Relaxed crystal structures

KTlZn2F6 (Fm-3m), relaxed in r2SCAN:
{"group": "Fm-3m", "cell": {"a": 8.172}, "sites": [["K", "4a", 0, 0, 0], ["Tl", "4b", 0.5, 0.5, 0.5], ["Zn", "8c", 0.25, 0.25, 0.25], ["F", "24d", 0, 0.25, 0.25]]}

K2ZnF4 (I4/mmm), relaxed in r2SCAN:
{"group": "I4/mmm", "cell": {"a": 4.047, "c": 13.049}, "sites": [["K", "4e", 0, 0, 0.3549], ["Zn", "2a", 0, 0, 0], ["F", "4c", 0, 0.5, 0], ["F", "4e", 0, 0, 0.1548]]}

ZnF2 (P42/mnm), relaxed in r2SCAN:
{"group": "P4_2/mnm", "cell": {"a": 4.703, "c": 3.127}, "sites": [["Zn", "2a", 0, 0, 0], ["F", "4f", 0.3032, 0.3032, 0]]}

Tl3ZnF5 (P-43m), relaxed in r2SCAN:
{"group": "P-43m", "cell": {"a": 5.738}, "sites": [["Zn", "1a", 0, 0, 0], ["F", "1b", 0.5, 0.5, 0.5], ["Tl", "3c", 0, 0.5, 0.5], ["F", "4e", 0.1904, 0.1904, 0.1904]]}

Tl3ZnF5 (P1), relaxed in r2SCAN:
{"group": "P1", "cell": {"a": 5.712, "b": 4.858, "c": 6.097, "alpha": 88.67, "beta": 87.44, "gamma": 90.73}, "sites": [["Zn", "1a", 0, 0, 0], ["F", "1a", 0.4477, 0.5587, 0.3497], ["Tl", "1a", 1.0245, 0.5319, 0.4634], ["Tl", "1a", 0.5443, 1.0497, 0.4698], ["Tl", "1a", 0.4901, 0.542, 0.9451], ["F", "1a", 0.1574, 0.0828, 0.2608], ["F", "1a", 0.1634, 1.0999, 0.7354], ["F", "1a", 0.6726, 0.0699, 1.0384], ["F", "1a", 0.9863, 0.599, 0.0229]]}

ZnF2 (P3121), relaxed in r2SCAN:
{"group": "P3_121", "cell": {"a": 4.882, "c": 5.837}, "sites": [["Zn", "3a", 0.3949, 0, "1/3"], ["F", "6c", 0.3504, 0.353, 0.253]]}

ZnF2 (I-42d), relaxed in r2SCAN:
{"group": "I-42d", "cell": {"a": 5.799, "c": 8.376}, "sites": [["Zn", "4a", 0, 0, 0], ["F", "8d", 0.1091, 0.25, 0.125]]}

Tl2ZnF4 (C2/m), relaxed in r2SCAN:
{"group": "C2/m", "cell": {"a": 10.833, "b": 3.301, "c": 6.772, "beta": 109.67}, "sites": [["Tl", "4i", 0.3338, 0, 0.3245], ["Zn", "2a", 0, 0, 0], ["F", "4i", 0.0169, 0, 0.2956], ["F", "4i", 0.3695, 0, 0.96]]}

ZnF2 (Fm-3m), relaxed in r2SCAN:
{"group": "Fm-3m", "cell": {"a": 4.985}, "sites": [["Zn", "4a", 0, 0, 0], ["F", "8c", 0.25, 0.25, 0.25]]}

TlZnF3 (Pm-3m), relaxed in r2SCAN:
{"group": "Pm-3m", "cell": {"a": 4.121}, "sites": [["Tl", "1a", 0, 0, 0], ["Zn", "1b", 0.5, 0.5, 0.5], ["F", "3c", 0, 0.5, 0.5]]}

KZnF3 (Pm-3m), relaxed in r2SCAN:
{"group": "Pm-3m", "cell": {"a": 4.046}, "sites": [["K", "1a", 0, 0, 0], ["Zn", "1b", 0.5, 0.5, 0.5], ["F", "3c", 0, 0.5, 0.5]]}
